Relaxed structures from a DFT study of one H2O molecule in amorphous SiO2 with one OH group to six Si (modelled as Si36O75H6)

They can include metastable forms, forms that only their symmetry keeps from distorting, and reference structures, such as a clean host or a free molecule. Many lattices were held, and may come from another functional. Learned potentials proposed many of the starting structures, and made any amorphous part.

A cell of the film with one added H2O (8 H, 76 O and 36 Si atoms), relaxed in r2SCAN+rVV10:
120
Lattice="11.7475 0.0264 -0.0917 0.0264 11.8436 -0.0586 -0.0916 -0.0584 12.0127" pbc="T T T"
Si 2.809 6.467 0.086
Si 5.575 10.472 0.137
O 9.142 10.757 0.262
Si 9.97 7.432 0.362
O 1.955 7.803 0.435
O 9.574 5.881 0.483
O 0.505 9.978 0.472
Si 9.508 0.441 0.642
O 2.033 5.143 0.557
O 11.124 0.49 0.827
Si 10.016 4.357 0.796
O 4.273 6.681 0.75
O 4.92 9.292 1.011
O 5.966 11.78 0.993
Si 2.709 1.573 1.127
O 1.961 0.159 1.346
Si 0.548 11.291 1.407
O 11.443 4.376 1.533
O 1.747 2.759 1.622
O 8.906 3.632 1.737
Si 1.3 4.297 1.71
Si 4.78 7.863 1.741
O 10.405 8.043 1.784
O 8.896 0.991 2.042
O 4.082 1.593 1.966
O 6.631 2.254 2.143
Si 5.574 1.023 2.196
O 6.224 7.475 2.375
Si 8.203 2.385 2.512
O 7.459 9.76 2.805
O 3.621 7.998 2.871
O 0.322 10.874 2.948
O 1.745 4.978 3.1
Si 10.181 7.761 3.353
Si 7.202 8.287 3.392
H 7.894 10.428 3.394
O 5.664 0.282 3.626
O 8.606 7.51 3.647
O 10.991 6.423 3.752
O 8.369 2.52 4.142
Si 3.273 8.791 4.225
O 10.792 9.002 4.17
Si 0.321 9.965 4.278
O 4.144 10.134 4.265
O 1.696 9.072 4.362
H 8.572 0.455 4.627
O 2.242 2.883 4.586
Si 1.913 4.469 4.613
O 8.699 11.335 4.632
O 6.984 4.615 4.688
O 6.444 8.333 4.825
Si 4.8 11.518 4.756
O 4.919 2.675 4.961
H 5.298 3.566 4.971
O 9.667 4.585 5.033
Si 10.908 5.586 5.13
O 3.502 0.601 5.201
Si 8.288 3.78 5.186
H 6.696 5.393 5.2
O 3.158 5.192 5.339
Si 3.453 2.199 5.418
O 0.52 4.701 5.423
H 3.255 6.16 5.403
O 3.868 7.84 5.441
H 8.425 11.101 5.534
O 0.169 10.904 5.578
Si 5.425 7.879 5.971
O 5.772 11.278 6.031
O 10.72 6.654 6.323
O 5.885 6.397 6.451
O 8.148 3.435 6.777
H 0.234 3.338 6.938
O 3.054 2.496 6.972
O 5.53 8.91 7.193
Si 0.033 10.759 7.181
Si 6.147 10.402 7.335
O 5.03 4.116 7.44
O 7.758 10.265 7.42
O 11.38 2.918 7.459
O 10.319 10.262 7.541
O 1.124 9.663 7.624
Si 5.691 5.533 7.826
Si 10.143 6.733 7.83
O 0.321 0.331 7.921
O 9.034 7.945 7.901
Si 3.631 3.561 8.023
Si 8.337 4.208 8.207
O 9.553 5.266 8.182
O 2.301 7.421 8.222
Si 9.02 9.555 8.169
O 2.626 4.816 8.277
O 7.082 5.192 8.522
Si 0.068 1.762 8.615
Si 1.968 8.909 8.749
O 5.536 11.08 8.666
O 4.692 6.37 8.769
O 11.369 7.057 8.811
Si 3.076 6.219 8.946
O 3.407 9.607 8.944
O 3.141 0.336 9.298
O 3.885 2.842 9.448
O 8.455 3.115 9.395
O 1.35 2.193 9.501
Si 4.139 10.925 9.481
O 10.593 1.63 9.563
H 11.203 7.175 9.765
O 8.909 9.85 9.758
Si 2.818 1.752 9.993
O 1.207 8.979 10.175
Si 9.492 2.413 10.426
O 2.805 6.271 10.513
O 4.377 10.846 11.064
Si 8.334 9.668 11.26
O 6.748 9.886 11.301
O 8.854 1.31 11.436
O 10.111 3.561 11.384
O 11.17 7.66 11.411
O 2.946 1.708 11.581
Si 0.747 8.597 11.661
O 8.621 8.154 11.752

A cell of the film with one added H2O (8 H, 76 O and 36 Si atoms), relaxed in r2SCAN+rVV10:
120
Lattice="11.7475 0.0264 -0.0917 0.0264 11.8436 -0.0586 -0.0916 -0.0584 12.0127" pbc="T T T"
Si 2.816 6.429 0.087
Si 5.585 10.452 0.107
O 9.119 10.752 0.265
Si 9.971 7.432 0.376
O 1.948 7.753 0.438
O 2.05 5.09 0.533
O 9.595 5.882 0.547
O 0.533 9.944 0.518
Si 9.507 0.426 0.669
O 11.126 0.453 0.845
Si 10.042 4.352 0.846
O 4.266 6.66 0.777
O 4.931 9.277 0.995
O 6.02 11.737 0.984
Si 2.715 1.574 1.118
O 1.974 0.154 1.326
Si 0.567 11.278 1.419
O 11.474 4.373 1.579
O 1.776 2.745 1.693
Si 1.331 4.29 1.729
O 8.934 3.605 1.767
Si 4.761 7.859 1.75
O 10.403 8.094 1.778
O 4.114 1.551 1.922
O 8.914 0.959 2.082
Si 5.607 0.999 2.165
O 6.662 2.22 2.152
O 6.188 7.476 2.423
Si 8.235 2.361 2.558
O 7.487 9.791 2.836
O 3.595 8.029 2.87
O 0.382 10.897 2.983
O 1.82 5.017 3.081
H 6.983 10.58 3.092
Si 10.161 7.806 3.342
Si 7.17 8.32 3.412
O 5.701 0.179 3.577
O 8.583 7.566 3.611
O 10.965 6.473 3.741
O 8.36 2.547 4.167
Si 3.265 8.785 4.247
O 10.764 9.054 4.162
Si 0.333 9.957 4.293
O 4.111 10.144 4.298
O 1.683 9.045 4.409
O 2.258 2.94 4.595
Si 1.949 4.545 4.613
H 0.603 2.088 4.712
O 6.991 4.627 4.742
Si 4.795 11.526 4.749
O 4.958 2.714 4.84
O 6.431 8.393 4.847
O 11.444 1.884 4.897
H 5.424 3.566 4.894
H 11.44 0.915 4.963
O 9.679 4.626 5.04
O 3.519 0.662 5.103
Si 10.917 5.631 5.123
Si 8.318 3.793 5.207
O 3.221 5.213 5.337
H 6.72 5.412 5.25
Si 3.518 2.257 5.371
O 0.559 4.812 5.378
H 3.324 6.179 5.431
O 3.88 7.835 5.449
O 0.158 10.912 5.595
Si 5.43 7.91 6.001
O 5.756 11.315 6.029
O 10.712 6.705 6.312
H 11.355 2.535 6.448
O 5.926 6.442 6.485
O 8.196 3.451 6.801
O 3.174 2.493 6.938
O 5.495 8.961 7.204
Si 0.021 10.723 7.213
Si 6.134 10.447 7.346
O 11.32 2.819 7.401
O 5.101 4.132 7.455
O 10.305 10.219 7.526
O 7.726 10.277 7.487
O 1.121 9.627 7.623
Si 10.144 6.761 7.823
Si 5.75 5.553 7.851
O 8.991 7.934 7.896
O 0.308 0.284 7.967
Si 3.693 3.567 8.009
Si 8.399 4.218 8.228
O 9.614 5.279 8.203
O 2.336 7.417 8.244
Si 8.995 9.544 8.172
O 2.691 4.823 8.254
O 7.143 5.211 8.542
Si 0.038 1.745 8.612
O 5.494 11.142 8.655
O 4.742 6.38 8.797
O 11.363 7.153 8.792
Si 1.971 8.898 8.765
Si 3.124 6.214 8.951
O 3.395 9.627 8.955
O 3.088 0.346 9.328
O 1.347 2.246 9.429
O 3.901 2.837 9.438
O 8.516 3.126 9.418
Si 4.112 10.955 9.484
O 10.647 1.617 9.658
H 11.194 7.228 9.75
O 8.949 9.828 9.769
Si 2.787 1.789 9.976
O 1.22 8.975 10.197
Si 9.526 2.418 10.473
O 2.841 6.245 10.517
O 4.377 10.867 11.067
Si 8.339 9.652 11.254
O 6.746 9.858 11.26
O 10.141 3.572 11.427
O 11.165 7.655 11.415
O 8.863 1.325 11.481
O 2.888 1.77 11.571
Si 0.753 8.574 11.677
O 8.613 8.138 11.761

A cell of the film with one added H2O (8 H, 76 O and 36 Si atoms), relaxed in r2SCAN+rVV10:
120
Lattice="11.7475 0.0264 -0.0917 0.0264 11.8436 -0.0586 -0.0916 -0.0584 12.0127" pbc="T T T"
Si 2.786 6.464 0.082
Si 5.586 10.43 0.104
O 9.114 10.768 0.301
Si 10.012 7.423 0.365
O 1.951 7.813 0.422
O 0.504 9.993 0.44
O 9.611 5.874 0.476
O 2.029 5.152 0.609
Si 9.496 0.451 0.663
O 4.269 6.69 0.702
O 11.113 0.491 0.842
Si 10.027 4.341 0.786
O 4.946 9.274 1.018
O 5.99 11.738 0.968
Si 2.705 1.563 1.147
O 1.951 0.157 1.369
Si 0.537 11.283 1.405
O 11.445 4.327 1.538
O 1.791 2.767 1.676
O 8.884 3.635 1.708
Si 4.778 7.833 1.734
Si 1.302 4.295 1.757
O 10.52 8.005 1.776
O 4.099 1.553 1.97
O 8.893 1.003 2.068
O 6.622 2.238 2.095
Si 5.593 0.984 2.161
H 5.303 4.097 2.204
O 6.218 7.444 2.378
Si 8.195 2.398 2.519
O 3.622 7.987 2.864
O 7.473 9.772 2.851
O 0.316 10.845 2.94
O 5.066 4.617 2.986
H 6.966 10.55 3.129
O 1.705 4.987 3.15
H 5.923 4.943 3.327
Si 10.214 7.742 3.337
Si 7.194 8.277 3.388
O 8.623 7.549 3.536
O 5.728 0.204 3.585
O 10.961 6.379 3.767
O 8.268 2.622 4.124
H 4.938 3.511 4.248
Si 3.297 8.784 4.222
O 10.818 8.973 4.174
O 4.185 10.123 4.245
Si 0.337 9.95 4.281
O 1.725 9.086 4.372
O 2.235 2.904 4.63
Si 1.946 4.501 4.663
O 7.247 4.952 4.662
O 6.466 8.285 4.831
Si 4.829 11.508 4.75
O 4.911 2.768 4.907
O 9.83 4.419 5.082
O 3.543 0.606 5.166
Si 8.33 3.855 5.188
Si 10.935 5.567 5.163
H 6.765 5.482 5.327
Si 3.486 2.21 5.396
O 3.21 5.203 5.365
H 3.311 6.171 5.415
O 3.891 7.848 5.446
O 0.598 4.797 5.522
O 0.146 10.896 5.571
Si 5.441 7.876 5.993
O 5.813 11.278 6.01
O 10.629 6.659 6.309
O 5.876 6.399 6.508
O 8.077 3.543 6.772
O 3.146 2.447 6.974
H 0.232 3.364 6.987
O 5.555 8.933 7.188
Si 0.034 10.746 7.18
Si 6.17 10.426 7.341
O 11.373 2.914 7.479
O 5.078 4.103 7.522
O 7.76 10.29 7.522
O 1.149 9.66 7.594
O 10.34 10.228 7.564
Si 10.114 6.744 7.837
O 0.317 0.323 7.916
Si 5.691 5.541 7.891
O 9.002 7.947 7.934
Si 3.667 3.529 8.037
Si 8.317 4.241 8.232
O 9.556 5.274 8.226
O 2.292 7.393 8.212
Si 9.029 9.558 8.207
O 2.64 4.775 8.269
Si 0.05 1.746 8.623
O 7.087 5.243 8.602
O 5.497 11.121 8.636
Si 1.975 8.89 8.723
O 4.669 6.366 8.821
O 11.372 7.087 8.773
Si 3.05 6.186 8.948
O 3.419 9.579 8.918
O 3.086 0.3 9.332
O 8.443 3.109 9.386
O 1.323 2.175 9.526
O 3.872 2.804 9.469
Si 4.12 10.909 9.464
O 10.565 1.599 9.56
H 11.224 7.193 9.731
O 8.982 9.832 9.807
Si 2.79 1.729 10.011
O 1.219 8.983 10.151
Si 9.477 2.403 10.42
O 2.729 6.224 10.51
O 4.38 10.806 11.047
Si 8.357 9.658 11.286
O 6.763 9.851 11.273
O 10.114 3.551 11.37
O 11.175 7.669 11.373
O 8.841 1.315 11.453
O 2.932 1.701 11.602
Si 0.75 8.607 11.635
O 8.639 8.158 11.823

A cell of the film with one added H2O (8 H, 76 O and 36 Si atoms), relaxed in r2SCAN+rVV10:
120
Lattice="11.7475 0.0264 -0.0917 0.0264 11.8436 -0.0586 -0.0916 -0.0584 12.0127" pbc="T T T"
Si 2.95 6.375 0.106
Si 5.583 10.376 0.157
O 9.122 10.75 0.2
O 2.154 7.766 0.311
Si 9.978 7.431 0.395
Si 9.547 0.405 0.621
O 2.094 5.107 0.588
O 9.559 5.885 0.593
O 0.61 9.854 0.661
O 11.165 0.398 0.785
Si 10.032 4.363 0.836
O 4.36 6.567 0.887
O 5.992 11.691 1.007
Si 2.74 1.586 1.133
O 4.965 9.21 1.08
O 1.998 0.163 1.284
Si 0.609 11.261 1.434
O 11.478 4.352 1.534
O 1.798 2.755 1.705
O 8.94 3.566 1.726
Si 1.336 4.296 1.743
Si 4.808 7.793 1.837
O 10.183 8.156 1.818
O 8.962 0.934 2.042
O 4.127 1.549 1.956
Si 5.607 0.962 2.189
O 6.687 2.164 2.156
Si 8.261 2.318 2.53
O 6.241 7.439 2.517
O 7.517 9.786 2.833
O 3.62 7.946 2.937
O 0.415 10.975 3.012
O 1.737 5.029 3.121
H 7.036 10.582 3.106
Si 10.119 7.867 3.39
Si 7.182 8.349 3.485
O 5.694 0.17 3.615
O 10.964 6.528 3.726
O 8.575 7.601 3.811
O 8.423 2.518 4.139
O 10.762 9.124 4.158
O 4.057 10.15 4.239
Si 3.24 8.775 4.259
Si 0.345 10.011 4.303
O 1.657 9.028 4.38
O 2.171 2.957 4.636
Si 1.87 4.547 4.646
O 6.949 4.55 4.673
Si 4.724 11.52 4.742
O 4.877 2.7 4.828
H 5.359 3.541 4.884
O 6.363 8.525 4.865
O 9.627 4.665 4.978
O 3.439 0.654 5.056
H 6.696 5.382 5.112
Si 10.855 5.68 5.101
Si 8.301 3.779 5.161
Si 3.432 2.241 5.352
O 0.466 4.799 5.426
O 3.111 5.252 5.393
H 3.229 6.218 5.458
O 3.845 7.885 5.517
O 0.225 10.924 5.623
Si 5.415 7.937 6.014
O 5.602 11.305 6.077
O 10.636 6.755 6.278
O 5.95 6.437 6.364
H 0.217 3.233 6.836
O 8.191 3.456 6.761
O 3.123 2.462 6.939
Si 0.029 10.736 7.217
O 5.533 8.927 7.265
O 5.06 4.128 7.373
O 7.69 10.399 7.419
Si 6.085 10.452 7.365
O 11.415 2.896 7.452
O 10.279 10.307 7.502
Si 5.718 5.557 7.727
O 1.068 9.59 7.668
Si 10.033 6.856 7.781
O 8.897 8.038 7.771
O 0.358 0.292 7.987
Si 3.702 3.519 7.995
O 9.541 5.344 8.133
Si 8.946 9.637 8.104
Si 8.36 4.247 8.181
O 2.687 4.758 8.319
O 7.075 5.202 8.484
O 2.164 7.325 8.46
Si 0.111 1.748 8.616
O 4.689 6.445 8.583
O 5.455 11.086 8.712
Si 1.879 8.873 8.846
O 11.127 7.304 8.857
Si 3.14 6.171 8.993
O 3.343 9.55 8.976
H 11.592 6.542 9.292
O 3.067 0.274 9.415
O 3.975 2.754 9.395
O 8.512 3.164 9.382
O 1.408 2.245 9.462
H 0.887 4.464 9.453
Si 4.078 10.859 9.538
O 10.659 1.687 9.596
O 8.861 9.903 9.698
Si 2.853 1.752 10.004
O 0.423 5.108 10.011
O 1.126 9.059 10.257
Si 9.525 2.451 10.431
H 11.495 4.639 10.411
O 3.174 6.072 10.578
O 4.35 10.738 11.117
Si 8.34 9.639 11.199
O 6.743 9.79 11.307
O 10.143 3.632 11.373
O 8.916 1.348 11.453
O 2.963 1.816 11.595
O 11.292 7.536 11.635
O 8.706 8.122 11.615
Si 0.803 8.526 11.738

A cell of the film with one added H2O (8 H, 76 O and 36 Si atoms), relaxed in r2SCAN+rVV10:
120
Lattice="11.7475 0.0264 -0.0917 0.0264 11.8436 -0.0586 -0.0916 -0.0584 12.0127" pbc="T T T"
Si 2.82 6.562 0.115
Si 5.651 10.503 0.111
O 9.159 10.794 0.332
Si 10.072 7.451 0.379
O 2.007 7.937 0.402
O 0.493 10.068 0.432
O 9.667 5.905 0.491
O 2.016 5.279 0.637
Si 9.492 0.494 0.67
O 11.114 0.587 0.789
Si 10.047 4.364 0.813
O 4.297 6.755 0.757
O 4.992 9.343 1.008
O 6.069 11.792 0.987
Si 2.75 1.599 1.132
O 1.941 0.221 1.366
Si 0.516 11.374 1.379
O 11.478 4.334 1.539
O 1.865 2.84 1.616
Si 1.33 4.345 1.75
O 8.928 3.677 1.768
Si 4.824 7.923 1.757
O 10.616 8.026 1.784
O 4.121 1.534 1.978
O 8.905 1.039 2.078
O 6.647 2.314 2.083
Si 5.643 1.052 2.166
O 6.257 7.538 2.418
Si 8.205 2.435 2.539
O 3.653 8.081 2.87
O 7.552 9.848 2.878
O 0.211 10.967 2.913
H 7.029 10.629 3.117
O 1.725 4.989 3.167
Si 10.307 7.758 3.342
Si 7.267 8.354 3.41
O 8.709 7.635 3.541
O 5.828 0.296 3.599
O 10.984 6.363 3.772
O 8.274 2.572 4.157
Si 3.391 8.897 4.233
O 11.025 8.934 4.193
Si 0.394 10.09 4.249
O 1.882 9.441 4.3
O 4.398 10.157 4.254
O 2.268 2.85 4.583
Si 1.884 4.431 4.665
O 6.945 4.692 4.735
Si 4.959 11.572 4.769
O 4.967 2.719 4.93
H 5.336 3.616 4.934
O 6.59 8.332 4.876
O 9.632 4.556 5.032
Si 10.895 5.521 5.149
O 3.631 0.619 5.19
Si 8.23 3.809 5.211
H 6.672 5.453 5.278
Si 3.514 2.221 5.404
O 0.449 4.535 5.441
O 3.152 5.128 5.395
H 3.194 6.1 5.386
O 3.974 7.928 5.434
H 0.641 7.75 5.524
O 1.369 7.123 5.626
O 0.125 10.969 5.576
Si 5.511 7.95 5.997
O 5.945 11.368 6.035
O 10.606 6.592 6.329
O 5.925 6.471 6.528
H 1.586 7.148 6.576
O 8.099 3.49 6.811
H 0.139 3.276 6.894
O 3.113 2.521 6.961
O 5.605 9.011 7.194
Si 0.07 10.778 7.184
Si 6.257 10.486 7.357
O 11.35 2.921 7.513
O 5.05 4.178 7.466
O 1.238 9.719 7.557
O 10.417 10.18 7.588
O 7.839 10.305 7.561
Si 5.711 5.587 7.881
Si 10.127 6.705 7.865
O 0.326 0.339 7.955
Si 3.648 3.604 8.017
O 9.045 7.934 7.983
O 2.338 7.47 8.246
Si 9.092 9.547 8.245
Si 8.317 4.218 8.255
O 2.641 4.863 8.283
O 9.556 5.251 8.283
O 7.085 5.226 8.599
O 5.574 11.179 8.648
Si 0.051 1.766 8.657
Si 2.03 8.986 8.741
O 4.707 6.409 8.836
O 11.423 7.039 8.758
Si 3.094 6.249 8.985
O 3.48 9.64 8.966
O 3.155 0.362 9.298
O 3.87 2.884 9.449
O 8.424 3.098 9.415
O 1.339 2.194 9.54
Si 4.195 10.984 9.473
O 10.579 1.622 9.607
H 11.299 7.182 9.714
O 9.056 9.835 9.842
Si 2.824 1.776 9.999
O 1.212 9.075 10.13
Si 9.466 2.414 10.45
O 2.782 6.301 10.542
O 4.453 10.906 11.055
Si 8.41 9.684 11.315
O 6.818 9.894 11.279
O 10.094 3.563 11.399
O 11.22 7.712 11.367
O 8.801 1.327 11.458
O 2.995 1.711 11.585
Si 0.768 8.689 11.627
O 8.686 8.189 11.871

A cell of the film with one added H2O (8 H, 76 O and 36 Si atoms), relaxed in r2SCAN+rVV10:
120
Lattice="11.7475 0.0264 -0.0917 0.0264 11.8436 -0.0586 -0.0916 -0.0584 12.0127" pbc="T T T"
Si 2.844 6.301 0.111
Si 5.577 10.373 0.068
O 9.096 10.706 0.257
Si 9.919 7.369 0.4
O 9.538 5.818 0.523
O 1.914 7.567 0.521
Si 9.517 0.377 0.63
O 2.169 4.924 0.583
O 0.549 9.811 0.649
O 4.316 6.586 0.729
O 11.141 0.37 0.759
Si 10.033 4.3 0.784
O 5.986 11.683 0.919
O 4.977 9.184 0.966
Si 2.698 1.5 1.146
O 1.977 0.065 1.326
Si 0.556 11.219 1.438
O 11.483 4.333 1.475
O 8.953 3.55 1.729
Si 1.328 4.196 1.743
Si 4.797 7.773 1.73
O 1.741 2.64 1.759
O 10.354 8.012 1.804
O 4.12 1.495 1.908
Si 5.623 0.946 2.119
O 8.951 0.925 2.05
O 6.68 2.171 2.063
O 6.223 7.403 2.42
Si 8.237 2.316 2.514
O 3.614 7.917 2.827
O 7.502 9.726 2.832
O 0.293 10.952 3.009
O 1.712 4.961 3.108
H 7.013 10.527 3.087
Si 10.165 7.762 3.379
Si 7.18 8.262 3.422
O 5.795 0.172 3.539
O 8.593 7.515 3.674
O 10.985 6.433 3.785
O 4.223 10.11 3.986
O 8.349 2.53 4.126
Si 3.29 8.805 4.139
O 10.786 9.021 4.163
O 1.704 9.068 4.237
Si 0.337 9.957 4.28
O 2.269 2.924 4.617
Si 1.914 4.499 4.634
O 7 4.64 4.698
Si 4.83 11.453 4.655
O 4.984 2.75 4.812
O 6.428 8.335 4.85
O 3.59 0.66 4.932
H 5.416 3.616 4.868
O 9.679 4.569 5.045
Si 8.293 3.768 5.18
H 6.722 5.413 5.222
Si 10.905 5.585 5.157
Si 3.554 2.227 5.307
O 3.152 5.248 5.34
H 3.25 6.219 5.363
O 3.851 7.873 5.388
O 0.525 4.714 5.454
O 0.225 10.815 5.642
O 5.81 11.225 5.928
Si 5.383 7.873 5.969
O 5.825 6.384 6.448
O 10.71 6.652 6.352
O 3.165 10.503 6.364
H 2.609 11.287 6.472
O 8.143 3.435 6.776
O 3.218 2.367 6.905
H 0.202 3.261 6.885
Si 11.693 10.689 7.137
O 5.453 8.898 7.195
H 3.155 10.016 7.203
Si 6.057 10.403 7.302
O 11.345 2.786 7.358
O 5.08 4.058 7.463
O 10.182 10.263 7.464
O 7.632 10.247 7.563
Si 5.681 5.51 7.822
Si 10.094 6.733 7.844
O 0.903 9.496 7.789
O 8.952 7.914 7.863
O 0.309 0.225 7.966
Si 3.69 3.443 8.002
Si 8.33 4.197 8.208
O 9.564 5.243 8.205
Si 8.936 9.523 8.165
O 2.658 4.684 8.26
O 2.221 7.292 8.289
O 7.091 5.213 8.505
Si 0.032 1.696 8.579
O 5.339 11.102 8.574
O 4.66 6.314 8.772
Si 1.836 8.756 8.85
O 11.282 7.125 8.854
O 3.269 9.535 8.912
Si 3.054 6.093 8.96
O 2.961 0.234 9.386
O 1.312 2.196 9.436
O 3.887 2.696 9.424
O 8.429 3.099 9.397
O 10.557 1.596 9.529
Si 4.015 10.855 9.47
H 11.107 7.191 9.813
O 8.98 9.764 9.77
Si 2.739 1.706 10.002
O 1.24 8.854 10.334
Si 9.473 2.38 10.414
O 2.795 6.12 10.532
O 4.332 10.721 11.034
Si 8.331 9.605 11.24
O 6.741 9.825 11.195
O 8.866 1.269 11.437
O 10.112 3.53 11.356
O 11.135 7.574 11.468
O 2.835 1.729 11.594
O 8.582 8.094 11.771
Si 0.742 8.443 11.798

A cell of the film with one added H2O (8 H, 76 O and 36 Si atoms), relaxed in r2SCAN+rVV10:
120
Lattice="12.1212 -0.1404 -0.359 -0.1419 11.7578 -0.3131 -0.3611 -0.3112 11.8695" pbc="T T T"
O 7.954 0.897 -0.188
O 9.257 9.542 -0.226
O 0.41 0.03 0.029
Si 1.92 0.579 0.201
Si 7.596 4.306 0.229
O 10.486 1.368 0.33
O 8.777 3.288 0.638
O 7.927 5.841 0.577
O 1.756 2.088 0.744
Si 8.973 1.684 0.797
Si 2.213 3.627 0.774
O 6.262 3.764 0.946
O 2.539 11.348 0.927
O 3.438 7.707 1.148
Si 9.757 9.225 1.277
O 11.373 9.247 1.307
O 3.71 3.608 1.359
O 1.274 4.592 1.67
O 9.369 7.721 1.728
Si 5.078 4.211 1.93
Si 8.019 6.844 1.852
O 6.833 7.963 1.861
O 5.01 5.813 1.962
O 8.786 1.178 2.312
O 0.448 7.071 2.272
O 9.125 10.33 2.256
Si 3.958 6.936 2.465
Si 2.133 10.95 2.46
O 1.641 9.416 2.639
Si 0.236 8.619 2.692
O 5.799 10.256 2.742
Si 1.215 5.749 2.804
O 8.012 5.863 3.137
Si 6.14 8.724 3.112
O 1.055 0.181 3.153
O 2.722 6.21 3.216
Si 9.26 0 3.338
O 5.368 3.655 3.404
O 4.746 7.946 3.449
O 3.388 11.135 3.433
O 5.538 1.045 3.638
Si 4.976 11.28 3.695
O 10.773 0.335 3.83
O 11.681 8.542 3.804
H 7.925 6.164 4.05
O 0.336 2.548 4.053
O 0.429 5.172 4.087
Si 0.18 0.953 4.252
O 3.283 2.375 4.301
Si 4.907 2.39 4.269
O 7.138 8.665 4.377
O 8.271 -0.172 4.582
H 2.843 1.873 5
Si 0.221 3.859 4.991
O 10.853 3.664 5.292
Si 11.167 8.7 5.315
O 5.161 10.959 5.271
H 8.217 0.456 5.356
O 9.574 9.012 5.381
H 6.052 10.859 5.635
O 0.812 0.615 5.715
Si 8.029 8.664 5.705
O 5.485 2.585 5.78
O 11.468 7.33 6.119
O 1.327 3.896 6.176
O 7.926 7.133 6.257
H 7.059 1.835 6.447
O -0.13 10.032 6.377
O 7.9 1.371 6.613
O 4.675 4.994 6.689
Si 0.353 11.518 6.737
Si 10.369 4.007 6.795
O 8.923 4.736 6.795
O 7.384 9.695 6.804
Si 4.828 3.418 7.009
H 5.314 5.608 7.078
O 3.362 2.778 7.329
O 11.494 5.026 7.402
Si 8.458 6.163 7.442
O 11.43 0.325 7.546
H 7.826 0.964 7.49
Si 1.919 3.486 7.616
Si 11.319 6.619 7.564
O 10.371 2.72 7.765
O 1.856 -0.208 7.928
O 9.792 6.828 8.101
O 5.868 3.172 8.223
Si 11.536 1.748 8.316
O 0.883 2.495 8.364
Si 7.187 9.792 8.418
O 7.221 5.983 8.458
O 2.239 4.698 8.651
O 5.84 9.039 8.93
O 3.539 10.244 8.917
O 7.05 11.367 8.888
O 0.285 7.315 8.958
O 8.475 9.069 9.075
Si 2.089 10.922 9.051
H 7.267 5.351 9.196
O 0.923 9.843 9.341
Si 5.646 3.114 9.816
O 11.333 1.52 9.899
Si 4.673 9.639 9.894
O 9.835 11.039 9.924
Si 0.343 8.518 10.038
Si 2.855 4.657 10.146
O 10.943 8.631 10.143
O 5.649 1.56 10.244
O 4.264 3.848 10.184
Si 9.567 9.467 10.196
O 6.913 3.905 10.49
O 2.271 0.225 10.604
Si 6.494 0.225 10.572
O 3.107 6.153 10.665
O 5.344 10.828 10.783
O 4.001 8.561 10.867
Si 10.898 0.384 10.964
O 1.83 3.896 11.133
O 1.363 8.086 11.213
Si 2.881 7.548 11.435

A cell of the film with one added H2O (8 H, 76 O and 36 Si atoms), relaxed in r2SCAN+rVV10:
120
Lattice="12.1212 -0.1404 -0.359 -0.1419 11.7578 -0.3131 -0.3611 -0.3112 11.8695" pbc="T T T"
O 7.941 0.984 -0.225
O 9.263 9.563 -0.205
O 0.436 0.044 0.033
Si 1.95 0.586 0.194
Si 7.614 4.352 0.178
O 10.502 1.393 0.307
O 7.945 5.883 0.549
O 8.815 3.35 0.576
Si 8.99 1.747 0.74
O 1.788 2.106 0.7
Si 2.238 3.647 0.759
O 6.288 3.79 0.891
O 2.55 11.366 0.946
O 3.503 7.655 1.18
O 3.732 3.608 1.348
Si 9.741 9.256 1.308
O 11.355 9.266 1.353
O 1.285 4.578 1.678
O 9.35 7.757 1.767
Si 5.119 4.153 1.929
Si 8.03 6.833 1.861
O 6.813 7.913 1.907
O 5.041 5.748 2.08
O 8.806 1.244 2.259
O 0.439 7.061 2.261
O 9.104 10.376 2.276
Si 3.977 6.883 2.517
Si 2.104 10.947 2.46
O 1.624 9.408 2.625
Si 0.224 8.603 2.704
Si 1.207 5.739 2.805
O 5.766 10.178 2.79
O 8.065 5.809 3.111
O 1.031 0.183 3.151
O 2.705 6.201 3.238
Si 6.139 8.658 3.172
Si 9.261 0.079 3.3
O 5.468 3.471 3.334
O 4.751 7.883 3.528
O 3.344 11.102 3.461
O 10.763 0.337 3.846
O 5.608 0.899 3.75
O 11.695 8.497 3.83
Si 4.918 11.161 3.762
H 7.931 6.061 4.032
O 0.318 2.548 4.086
O 0.417 5.171 4.088
O 3.319 2.273 4.211
Si 0.175 0.952 4.269
Si 4.943 2.29 4.277
H 7.444 0.628 4.42
O 7.171 8.642 4.412
O 8.245 0.093 4.557
H 2.85 1.883 4.962
Si 0.216 3.872 5.012
O 10.847 3.723 5.316
Si 11.192 8.673 5.343
O 5.072 10.767 5.323
O 9.598 9 5.416
O 0.82 0.595 5.718
Si 8.055 8.641 5.749
H 5.944 10.718 5.743
O 5.47 2.464 5.788
O 1.333 3.89 6.185
O 4.544 4.858 6.243
O 11.507 7.315 6.166
O 7.956 7.125 6.323
O -0.093 10.009 6.381
Si 0.384 11.496 6.743
Si 10.382 4.018 6.836
H 4.511 5.682 6.801
O 7.383 9.674 6.83
Si 4.787 3.419 6.899
O 8.932 4.739 6.9
O 3.365 2.72 7.353
O 11.515 5.012 7.466
Si 8.492 6.182 7.525
H 4.479 7.776 7.519
O 11.465 0.296 7.559
Si 1.944 3.468 7.62
Si 11.363 6.611 7.617
O 1.752 11.521 7.613
O 10.37 2.678 7.729
O 4.607 6.882 7.861
O 5.808 3.439 8.158
O 9.842 6.846 8.15
H 5.517 6.862 8.214
Si 11.549 1.732 8.305
O 0.886 2.498 8.368
Si 7.241 9.819 8.449
O 2.279 4.696 8.636
O 7.296 6.089 8.602
O 3.537 10.159 8.927
O 7.104 11.381 8.896
O 0.328 7.299 9.02
O 5.896 9.078 9.004
O 8.525 9.072 9.084
Si 2.108 10.89 9.053
H 7.293 5.397 9.29
O 0.913 9.842 9.343
Si 5.654 3.214 9.736
O 11.349 1.524 9.889
Si 4.701 9.676 9.945
O 9.871 11.032 9.937
O 5.707 1.639 10.086
Si 2.88 4.702 10.141
Si 0.378 8.519 10.083
O 4.279 3.886 10.229
O 10.978 8.622 10.205
Si 9.603 9.464 10.223
O 6.932 3.978 10.439
Si 6.508 0.305 10.507
O 2.313 0.192 10.605
O 3.127 6.205 10.649
O 5.317 10.95 10.747
Si 10.925 0.391 10.958
O 4.076 8.611 10.967
O 1.844 3.959 11.137
O 1.428 8.141 11.254
Si 2.941 7.572 11.473
